Relaxed structures: Fm-3m K2PtCl6(110) on Fd-3m Si(100)

2 cells of K2PtCl6(110) on 9 of Si(100), with [1-12] along [011]; the film is strained by +3.3% and −2.6% in the plane and +0.2% along its normal. The learned potential PET-MAD placed the film on the substrate, for up to three pairs of terminations. DFT then relaxed up to 6 Å on each side of the interface, with the rest of the substrate held and the rest of the film rigid, and the same atoms of each slab alone.

The interface (72 Cl, 18 H, 24 K, 12 Pt and 153 Si atoms), relaxed in r2SCAN+rVV10:
279
Lattice="-11.5209 0 0 -3.8403 -11.5209 0 0 0 60.48" pbc="T T F"
H -13.438 -9.861 7.537
H -9.598 -9.861 7.537
H -5.758 -9.861 7.537
H -13.438 -6.021 7.537
H -9.598 -6.021 7.537
H -5.758 -6.021 7.537
H -9.598 -2.181 7.537
H -5.758 -2.181 7.537
H -1.918 -2.181 7.537
H -13.447 -7.83 8.687
H -9.606 -7.83 8.687
H -5.766 -7.83 8.687
H -9.606 -3.99 8.687
H -5.766 -3.99 8.687
H -1.926 -3.99 8.687
H -9.606 -0.15 8.687
H -5.766 -0.15 8.687
H -1.926 -0.15 8.687
Si -13.441 -9.298 8.911
Si -9.601 -9.298 8.911
Si -5.761 -9.298 8.911
Si -9.601 -5.457 8.911
Si -5.761 -5.457 8.911
Si -1.92 -5.457 8.911
Si -9.601 -1.617 8.911
Si -5.761 -1.617 8.911
Si -1.92 -1.617 8.911
Si -11.522 -9.625 10.202
Si -7.682 -9.625 10.202
Si -3.842 -9.625 10.202
Si -11.522 -5.785 10.202
Si -7.682 -5.785 10.202
Si -3.842 -5.785 10.202
Si -11.522 -1.945 10.202
Si -7.682 -1.945 10.202
Si -3.842 -1.945 10.202
Si -11.521 -7.703 11.559
Si -7.68 -7.703 11.559
Si -3.84 -7.703 11.559
Si -11.521 -3.863 11.559
Si -7.68 -3.863 11.559
Si -3.84 -3.863 11.559
Si -11.521 -0.022 11.559
Si -7.68 -0.022 11.559
Si -3.84 -0.022 11.559
Si -13.441 -11.519 12.915
Si -9.601 -11.519 12.915
Si -5.761 -11.519 12.915
Si -13.441 -7.679 12.915
Si -9.601 -7.679 12.915
Si -5.761 -7.679 12.915
Si -9.601 -3.838 12.915
Si -5.761 -3.838 12.915
Si -1.921 -3.838 12.915
Si -13.441 -9.601 14.269
Si -9.601 -9.601 14.269
Si -5.76 -9.601 14.269
Si -9.601 -5.76 14.269
Si -5.76 -5.76 14.269
Si -1.92 -5.76 14.269
Si -9.601 -1.92 14.269
Si -5.76 -1.92 14.269
Si -1.92 -1.92 14.269
Si -11.521 -9.601 15.627
Si -7.681 -9.601 15.627
Si -3.84 -9.601 15.627
Si -11.521 -5.76 15.627
Si -7.681 -5.76 15.627
Si -3.84 -5.76 15.627
Si -11.521 -1.92 15.627
Si -7.681 -1.92 15.627
Si -3.84 -1.92 15.627
Si -11.521 -7.681 16.985
Si -7.681 -7.681 16.985
Si -3.84 -7.681 16.985
Si -11.521 -3.84 16.985
Si -7.681 -3.84 16.985
Si -3.84 -3.84 16.985
Si -7.681 0 16.985
Si -3.84 0 16.985
Si 0 0 16.985
Si -13.441 -7.681 18.343
Si -9.601 -7.681 18.343
Si -5.76 -7.681 18.343
Si -9.601 -3.84 18.343
Si -5.76 -3.84 18.343
Si -1.92 -3.84 18.343
Si -9.601 0 18.343
Si -5.76 0 18.343
Si -1.92 0 18.343
Si -13.441 -9.601 19.7
Si -9.601 -9.601 19.7
Si -5.76 -9.601 19.7
Si -9.601 -5.76 19.7
Si -5.76 -5.76 19.7
Si -1.92 -5.76 19.7
Si -9.601 -1.92 19.7
Si -5.76 -1.92 19.7
Si -1.92 -1.92 19.7
Si -11.521 -9.601 21.058
Si -7.681 -9.601 21.058
Si -3.84 -9.601 21.058
Si -11.521 -5.76 21.058
Si -7.681 -5.76 21.058
Si -3.84 -5.76 21.058
Si -11.521 -1.92 21.058
Si -7.681 -1.92 21.058
Si -3.84 -1.92 21.058
Si -11.521 -7.681 22.416
Si -7.681 -7.681 22.416
Si -3.84 -7.681 22.416
Si -11.521 -3.84 22.416
Si -7.681 -3.84 22.416
Si -3.84 -3.84 22.416
Si -7.681 0 22.416
Si -3.84 0 22.416
Si 0 0 22.416
Si -13.441 -7.681 23.774
Si -9.601 -7.681 23.774
Si -5.76 -7.681 23.774
Si -9.601 -3.84 23.774
Si -5.76 -3.84 23.774
Si -1.92 -3.84 23.774
Si -9.601 0 23.774
Si -5.76 0 23.774
Si -1.92 0 23.774
Si -13.441 -9.601 25.131
Si -9.601 -9.601 25.131
Si -5.76 -9.601 25.131
Si -9.601 -5.76 25.131
Si -5.76 -5.76 25.131
Si -1.92 -5.76 25.131
Si -9.601 -1.92 25.131
Si -5.76 -1.92 25.131
Si -1.92 -1.92 25.131
Si -7.684 -9.623 26.435
Si -7.68 -1.92 26.437
Si -11.514 -9.596 26.52
Si -3.844 -9.588 26.499
Si -7.686 -5.756 26.52
Si -3.839 -5.811 26.48
Si -11.518 -5.698 26.501
Si -11.52 -1.922 26.53
Si -3.842 -1.931 26.518
Si -7.688 -11.471 27.847
Si -7.705 -7.759 27.812
Si -11.527 -7.614 27.839
Si -3.79 -3.914 27.825
Si -7.681 -3.775 27.846
Si -7.686 -0.059 27.834
Si -3.877 -11.491 27.861
Si -3.814 -7.695 27.903
Si -11.506 -3.824 27.96
Si -9.613 -11.519 29.222
Si -5.788 -7.848 29.195
Si -9.614 -7.698 29.224
Si -5.722 -3.826 29.16
Si -9.617 -0.074 29.184
Si -5.789 -11.441 29.272
Si -13.401 -7.539 29.289
Si -1.948 -3.953 29.312
Si -9.531 -3.706 29.326
Si -6.427 -5.819 30.185
Si -12.79 -9.607 30.273
Si -8.848 -5.744 30.314
Si -10.346 -9.614 30.439
Si -5.019 -1.92 30.381
Si -2.574 -1.926 30.378
Si -10.36 -1.839 30.591
Si -6.343 -9.614 30.657
Si -13.133 -5.751 30.819
Cl -5.717 -5.938 32.23
Cl -13.631 -9.499 32.322
Cl -8.899 -1.304 32.305
Cl -5.553 -1.952 32.395
Cl -2.106 -1.883 32.445
Cl -9.926 -9.64 32.486
Cl -9.193 -6.02 32.474
Pt -14.085 -11.418 33.611
Pt -7.361 -5.199 33.714
K -11.632 -4.378 34.017
K -7.161 -10.394 34.304
K -3.825 -6.971 34.671
Cl -3.871 -10.087 34.929
Cl -5.633 -4.314 34.896
K -7.391 -1.762 34.892
Cl -10.665 -1.592 35.075
Cl -8.814 -4.578 35.346
Cl -6.661 -7.694 35.401
Cl -10.179 -10.247 35.928
Cl -12.098 -7.122 35.865
Cl -2.49 -4.343 35.973
Cl -4.351 -1.425 35.966
K -8.981 -7.277 37.522
Cl -7.243 -10.247 37.561
Pt -12.994 -5.758 37.593
Cl -11.128 -4.373 37.578
Pt -5.316 -0.033 37.616
Cl -3.371 -7.122 37.678
K -12.956 -9.914 37.808
K -1.463 -1.54 37.815
Cl -7.234 -1.372 37.791
K -5.274 -4.289 37.944
Cl -10.055 -10.152 39.265
Cl -12.038 -7.126 39.265
Cl -2.375 -4.391 39.265
Cl -4.358 -1.365 39.265
Cl -4.296 -10.151 39.407
Cl -6.274 -7.122 39.404
Cl -8.137 -4.391 39.407
Cl -10.115 -1.362 39.404
Pt -14.886 -11.519 41.046
Cl -13.006 -10.142 41.046
K -7.212 -10.075 41.048
K -3.363 -7.209 41.047
Cl -9.084 -7.14 41.045
Pt -7.206 -5.759 41.046
Cl -5.326 -4.381 41.046
K -11.052 -4.314 41.048
K -7.203 -1.449 41.047
Cl -1.403 -1.38 41.045
Cl -4.295 -10.152 42.687
Cl -6.278 -7.126 42.687
Cl -8.135 -4.391 42.687
Cl -10.118 -1.365 42.687
Cl -10.057 -10.151 42.83
Cl -12.035 -7.122 42.826
Cl -2.376 -4.391 42.83
Cl -4.354 -1.362 42.826
Pt -9.126 -11.519 44.469
K -12.972 -10.075 44.47
Cl -7.246 -10.142 44.469
K -9.123 -7.209 44.469
Cl -3.323 -7.14 44.468
Pt -12.966 -5.759 44.469
Cl -11.086 -4.381 44.469
K -5.292 -4.314 44.47
Cl -7.163 -1.38 44.468
K -1.443 -1.449 44.469
Cl -10.055 -10.152 46.11
Cl -12.038 -7.126 46.11
Cl -2.375 -4.391 46.11
Cl -4.358 -1.365 46.11
Cl -6.274 -7.122 46.249
Cl -10.115 -1.362 46.249
Cl -4.296 -10.151 46.252
Cl -8.137 -4.391 46.252
Pt -14.885 -11.518 47.897
Cl -12.986 -10.173 47.874
K -7.222 -10.085 47.873
K -3.36 -7.205 47.873
Cl -9.102 -7.104 47.872
Pt -7.205 -5.758 47.897
Cl -5.306 -4.412 47.874
K -11.062 -4.325 47.873
K -7.2 -1.445 47.873
Cl -1.422 -1.343 47.872
Cl -4.276 -10.156 49.56
Cl -10.018 -10.149 49.627
Cl -12.067 -7.117 49.625
Cl -6.297 -7.121 49.563
Cl -8.117 -4.396 49.56
Cl -2.337 -4.389 49.627
Cl -10.137 -1.36 49.563
Cl -4.387 -1.357 49.625
K -12.837 -9.902 51.125
K -9.262 -7.378 51.133
K -5.157 -4.141 51.125
K -1.582 -1.618 51.133
Pt -9.127 -11.516 51.308
Cl -7.197 -10.2 51.303
Cl -3.375 -7.072 51.287
Pt -12.967 -5.756 51.308
Cl -11.038 -4.439 51.303
Cl -7.215 -1.311 51.287
Cl -10.072 -10.12 52.907
Cl -12.032 -7.157 52.911
Cl -2.391 -4.359 52.907
Cl -4.351 -1.397 52.911

The strained slab of Fm-3m K2PtCl6(110) alone (72 Cl, 24 K and 12 Pt atoms), relaxed in r2SCAN+rVV10:
108
Lattice="-11.5209 0 0 -3.8403 -11.5209 0 0 0 33.6" pbc="T T F"
Cl -4.293 -10.121 6.662
Cl -6.286 -7.166 6.66
Cl -8.135 -4.362 6.663
Cl -10.131 -1.409 6.661
Cl -12.953 -10.235 8.285
Cl -9.148 -7.062 8.28
Pt -7.211 -5.766 8.261
Cl -5.273 -4.471 8.288
Cl -1.473 -1.296 8.283
Pt -11.053 -0.006 8.261
K -7.059 -9.886 8.418
K -3.523 -7.409 8.415
K -10.9 -4.127 8.42
K -7.366 -1.65 8.418
Cl -4.257 -10.15 9.94
Cl -6.325 -7.144 9.938
Cl -8.1 -4.395 9.942
Cl -10.168 -1.383 9.939
Cl -10.03 -10.153 10.01
Cl -12.071 -7.128 10.008
Cl -2.348 -4.391 10.01
Cl -4.394 -1.37 10.008
Cl -7.229 -10.191 11.684
K -12.979 -10.081 11.664
K -9.13 -7.216 11.662
Cl -3.354 -7.096 11.677
Pt -12.972 -5.762 11.665
Cl -11.069 -4.429 11.686
K -5.298 -4.322 11.664
K -1.45 -1.453 11.663
Cl -7.196 -1.336 11.679
Pt -5.293 -0.003 11.665
Cl -10.062 -10.157 13.309
Cl -12.045 -7.131 13.309
Cl -2.382 -4.396 13.309
Cl -4.365 -1.37 13.309
Cl -6.281 -7.128 13.448
Cl -10.122 -1.367 13.448
Cl -4.303 -10.156 13.451
Cl -8.144 -4.396 13.451
Cl -13.013 -10.147 15.09
K -7.219 -10.08 15.092
K -3.37 -7.214 15.091
Cl -9.091 -7.145 15.089
Pt -7.213 -5.764 15.091
Cl -5.333 -4.386 15.09
K -11.059 -4.319 15.092
K -7.21 -1.454 15.091
Cl -1.41 -1.385 15.089
Pt -11.053 -0.004 15.091
Cl -4.302 -10.157 16.731
Cl -6.285 -7.131 16.731
Cl -8.142 -4.396 16.731
Cl -10.125 -1.37 16.731
Cl -10.064 -10.156 16.874
Cl -12.042 -7.128 16.871
Cl -2.383 -4.396 16.874
Cl -4.361 -1.367 16.871
K -12.979 -10.08 18.514
Cl -7.253 -10.147 18.513
K -9.13 -7.214 18.513
Cl -3.33 -7.145 18.512
Pt -12.973 -5.764 18.513
Cl -11.093 -4.386 18.513
K -5.299 -4.319 18.514
K -1.45 -1.454 18.513
Cl -7.171 -1.385 18.512
Pt -5.293 -0.004 18.513
Cl -10.062 -10.157 20.154
Cl -12.045 -7.131 20.154
Cl -2.382 -4.396 20.154
Cl -4.365 -1.37 20.154
Cl -4.303 -10.156 20.297
Cl -6.281 -7.128 20.293
Cl -8.144 -4.396 20.297
Cl -10.122 -1.367 20.293
Cl -12.993 -10.178 21.919
K -7.229 -10.09 21.917
K -3.367 -7.21 21.917
Cl -9.11 -7.109 21.916
Pt -7.212 -5.763 21.941
Cl -5.313 -4.417 21.919
K -11.069 -4.33 21.917
K -7.207 -1.45 21.917
Cl -1.429 -1.348 21.916
Pt -11.052 -0.002 21.941
Cl -4.284 -10.161 23.605
Cl -6.304 -7.126 23.607
Cl -8.124 -4.401 23.605
Cl -10.145 -1.365 23.607
Cl -10.025 -10.155 23.671
Cl -12.074 -7.122 23.67
Cl -2.344 -4.394 23.671
Cl -4.394 -1.362 23.67
K -12.844 -9.907 25.169
K -9.27 -7.384 25.177
K -5.164 -4.146 25.169
K -1.589 -1.623 25.177
Cl -7.204 -10.205 25.347
Cl -3.382 -7.077 25.331
Cl -11.045 -4.445 25.347
Cl -7.223 -1.316 25.331
Pt -12.974 -5.761 25.352
Pt -5.293 -0.001 25.352
Cl -10.079 -10.125 26.951
Cl -12.039 -7.163 26.955
Cl -2.398 -4.365 26.951
Cl -4.358 -1.402 26.955
